Relaxed structures: P4/mmm TiAl(101) on R-3m Ge4As2Te7(0001)

8 cells of TiAl(101) on 7 of Ge4As2Te7(0001), with [010] along [41-50]; the film is strained by −2.4% and −3.9% in the plane and +1.3% along its normal. The learned potential PET-MAD placed the film on the substrate, for up to three pairs of terminations. DFT then relaxed up to 6 Å on each side of the interface, with the rest of the substrate held and the rest of the film rigid, and the same atoms of each slab alone.

The interface (40 Al, 14 As, 28 Ge, 49 Te and 40 Ti atoms), relaxed in r2SCAN+rVV10:
171
Lattice="-2.0711 10.762 0 -8.2846 -7.1746 0 0 0 46.08" pbc="T T F"
Te -8.283 -7.174 6.755
Te -6.212 -3.586 6.755
Te -8.283 0.001 6.755
Te -4.141 0.001 6.755
Te -6.212 3.588 6.755
Te -2.07 3.588 6.755
Te -4.141 7.176 6.755
As -8.284 -4.783 8.292
As -6.213 -1.195 8.292
As -2.07 -1.195 8.292
As -8.284 2.392 8.292
As -4.141 2.392 8.292
As -6.213 5.979 8.292
As -2.07 5.979 8.292
Te -8.28 -2.39 10.128
Te -4.138 -2.39 10.128
Te -6.209 1.198 10.128
Te -2.067 1.198 10.128
Te -8.28 4.785 10.128
Te -4.138 4.785 10.128
Te -2.067 8.372 10.128
Ge -6.213 -3.587 11.793
Ge -8.285 0 11.793
Ge -4.142 0 11.793
Ge 0 0 11.793
Ge -6.213 3.587 11.793
Ge -2.071 3.587 11.793
Ge -4.142 7.175 11.793
Te -8.285 -4.783 13.588
Te -6.213 -1.196 13.588
Te -2.071 -1.196 13.588
Te -8.285 2.392 13.588
Te -4.142 2.392 13.588
Te -6.213 5.979 13.588
Te -2.071 5.979 13.588
Ge -8.285 -2.392 15.301
Ge -4.142 -2.392 15.301
Ge -6.213 1.196 15.301
Ge -2.071 1.196 15.301
Ge -8.285 4.783 15.301
Ge -4.142 4.783 15.301
Ge -2.071 8.37 15.301
Te -6.213 -3.587 17.062
Te -8.285 0 17.062
Te -4.142 0 17.062
Te 0 0 17.062
Te -6.213 3.587 17.062
Te -2.071 3.587 17.062
Te -4.142 7.175 17.062
Ge -8.285 -4.783 18.822
Ge -6.213 -1.196 18.822
Ge -2.071 -1.196 18.822
Ge -8.285 2.392 18.822
Ge -4.142 2.392 18.822
Ge -6.213 5.979 18.822
Ge -2.071 5.979 18.822
Te -8.285 -2.392 20.535
Te -4.142 -2.392 20.535
Te -6.213 1.196 20.535
Te -2.071 1.196 20.535
Te -8.285 4.783 20.535
Te -4.142 4.783 20.535
Te -2.071 8.37 20.535
Ge -6.213 -3.587 22.331
Ge -8.285 0 22.331
Ge -4.142 0 22.331
Ge 0 0 22.331
Ge -6.213 3.587 22.331
Ge -2.071 3.587 22.331
Ge -4.142 7.175 22.331
Te -8.314 -4.77 24.013
Te -6.219 -1.171 23.999
Te -2.057 -1.167 24.009
Te -8.329 2.353 23.987
Te -4.215 2.396 24.023
Te -2.045 5.943 23.965
Te -6.17 6.022 24.053
As -8.408 -2.366 25.732
As -1.954 1.084 25.74
As -4.195 -2.448 25.759
As -6.131 1.2 25.767
As -2.038 8.459 25.753
As -8.232 4.707 25.88
As -4.197 4.85 25.867
Te -8.276 -7.167 27.412
Te -6.012 -3.664 27.468
Te -8.516 -0.059 27.494
Te -4.276 0.114 27.546
Te -6.137 3.591 27.479
Te -1.868 3.598 27.522
Te -4.225 7.161 27.581
Ti -1.781 7.797 29.731
Ti -5.341 1.516 29.848
Ti -6.352 6.893 29.754
Ti -4.841 -1.158 29.94
Ti -0.702 2.453 29.903
Al -8.483 5.125 29.937
Ti -1.23 5.136 29.85
Al -6.955 -2.93 29.997
Al -7.401 -0.27 30.023
Al -2.724 0.646 29.987
Al -7.997 2.411 29.954
Al -3.354 3.307 29.988
Al -3.828 5.948 30.01
Al -4.338 8.765 29.976
Ti -5.912 4.19 30.077
Ti -2.235 10.522 30.056
Ti -5.854 -4.133 32.218
Al -8.451 -3.233 32.243
Al -3.78 -2.365 32.229
Al -8.97 -0.551 32.206
Al -4.301 0.345 32.231
Ti -3.268 7.512 32.211
Al -7.937 -5.905 32.269
Ti -6.371 -1.448 32.305
Ti -1.742 -0.557 32.324
Ti -6.877 1.243 32.262
Al -9.485 2.103 32.253
Ti -2.24 2.137 32.278
Al -4.832 3.02 32.28
Ti -7.478 3.918 32.306
Ti -2.772 4.807 32.264
Al -5.35 5.735 32.27
Ti -7.392 -4.434 34.594
Al -5.321 -2.64 34.594
Ti -7.91 -1.743 34.594
Ti -3.25 -0.846 34.594
Al -5.838 0.05 34.594
Ti -8.428 0.947 34.594
Al -1.179 0.947 34.594
Ti -3.767 1.844 34.594
Al -6.356 2.741 34.594
Ti -8.945 3.638 34.594
Al -1.696 3.638 34.594
Ti -4.285 4.535 34.594
Al -6.874 5.431 34.594
Al -2.214 6.328 34.594
Ti -4.803 7.225 34.594
Al -2.732 9.019 34.594
Al -6.867 -2.935 36.928
Ti -4.795 -1.142 36.908
Al -7.384 -0.245 36.928
Al -2.724 0.652 36.928
Ti -5.313 1.549 36.908
Al -7.902 2.446 36.928
Ti -0.653 2.446 36.908
Al -3.242 3.343 36.928
Ti -5.83 4.239 36.908
Al -8.42 5.136 36.928
Ti -1.17 5.136 36.908
Al -3.76 6.033 36.928
Ti -6.348 6.93 36.908
Ti -1.688 7.827 36.908
Al -4.278 8.724 36.928
Ti -2.206 10.517 36.908
Ti -5.833 -4.13 39.216
Ti -6.351 -1.44 39.216
Ti -1.691 -0.543 39.216
Ti -6.868 1.251 39.216
Ti -2.208 2.147 39.216
Ti -7.386 3.941 39.216
Ti -2.726 4.838 39.216
Ti -3.244 7.528 39.216
Al -7.888 -5.92 39.357
Al -8.406 -3.23 39.357
Al -3.746 -2.333 39.357
Al -8.924 -0.539 39.357
Al -4.264 0.358 39.357
Al -9.441 2.151 39.357
Al -4.781 3.048 39.357
Al -5.299 5.739 39.357

The strained slab of P4/mmm TiAl(101) alone (40 Al and 40 Ti atoms), relaxed in r2SCAN+rVV10:
80
Lattice="-2.0711 10.762 0 -8.2846 -7.1746 0 0 0 23.04" pbc="T T F"
Al -6.932 -2.965 6.779
Al -7.449 -0.274 6.779
Al -2.789 0.622 6.779
Al -7.967 2.416 6.778
Al -3.307 3.313 6.778
Al -8.486 5.107 6.779
Al -3.825 6.004 6.779
Al -4.343 8.694 6.779
Ti -4.852 -1.169 6.931
Ti -5.369 1.522 6.93
Ti -0.71 2.419 6.931
Ti -5.887 4.213 6.93
Ti -1.227 5.11 6.931
Ti -6.405 6.903 6.93
Ti -1.745 7.8 6.93
Ti -2.262 10.49 6.93
Al -7.939 -5.946 9.192
Ti -5.879 -4.156 9.196
Al -8.457 -3.256 9.192
Al -3.797 -2.359 9.192
Ti -6.397 -1.465 9.196
Al -8.975 -0.565 9.192
Ti -1.737 -0.569 9.196
Al -4.314 0.332 9.192
Ti -6.915 1.225 9.196
Al -9.492 2.125 9.192
Ti -2.255 2.122 9.196
Al -4.832 3.022 9.192
Ti -7.433 3.916 9.196
Ti -2.773 4.813 9.196
Al -5.35 5.713 9.192
Ti -3.29 7.503 9.196
Ti -7.405 -4.445 11.523
Al -5.334 -2.651 11.523
Ti -7.923 -1.754 11.523
Ti -3.263 -0.857 11.523
Al -5.852 0.04 11.523
Ti -8.441 0.936 11.523
Al -1.192 0.936 11.523
Ti -3.781 1.833 11.523
Al -6.37 2.73 11.523
Ti -8.959 3.627 11.523
Al -1.71 3.627 11.523
Ti -4.299 4.524 11.523
Al -6.888 5.421 11.523
Al -2.228 6.317 11.523
Ti -4.817 7.214 11.523
Al -2.745 9.008 11.523
Ti -4.808 -1.152 13.838
Ti -5.326 1.538 13.838
Ti -0.666 2.435 13.838
Ti -5.844 4.228 13.838
Ti -1.184 5.125 13.838
Ti -6.362 6.919 13.838
Ti -1.702 7.816 13.838
Ti -2.22 10.506 13.838
Al -6.88 -2.946 13.858
Al -7.398 -0.255 13.858
Al -2.738 0.642 13.858
Al -7.916 2.435 13.858
Al -3.256 3.332 13.858
Al -8.434 5.126 13.858
Al -3.773 6.022 13.858
Al -4.291 8.713 13.858
Ti -5.847 -4.141 16.146
Ti -6.364 -1.451 16.146
Ti -1.704 -0.554 16.146
Ti -6.882 1.24 16.146
Ti -2.222 2.137 16.146
Ti -7.4 3.93 16.146
Ti -2.74 4.827 16.146
Ti -3.258 7.518 16.146
Al -7.902 -5.931 16.287
Al -8.419 -3.24 16.287
Al -3.759 -2.344 16.287
Al -8.937 -0.55 16.287
Al -4.277 0.347 16.287
Al -9.455 2.141 16.287
Al -4.795 3.037 16.287
Al -5.313 5.728 16.287
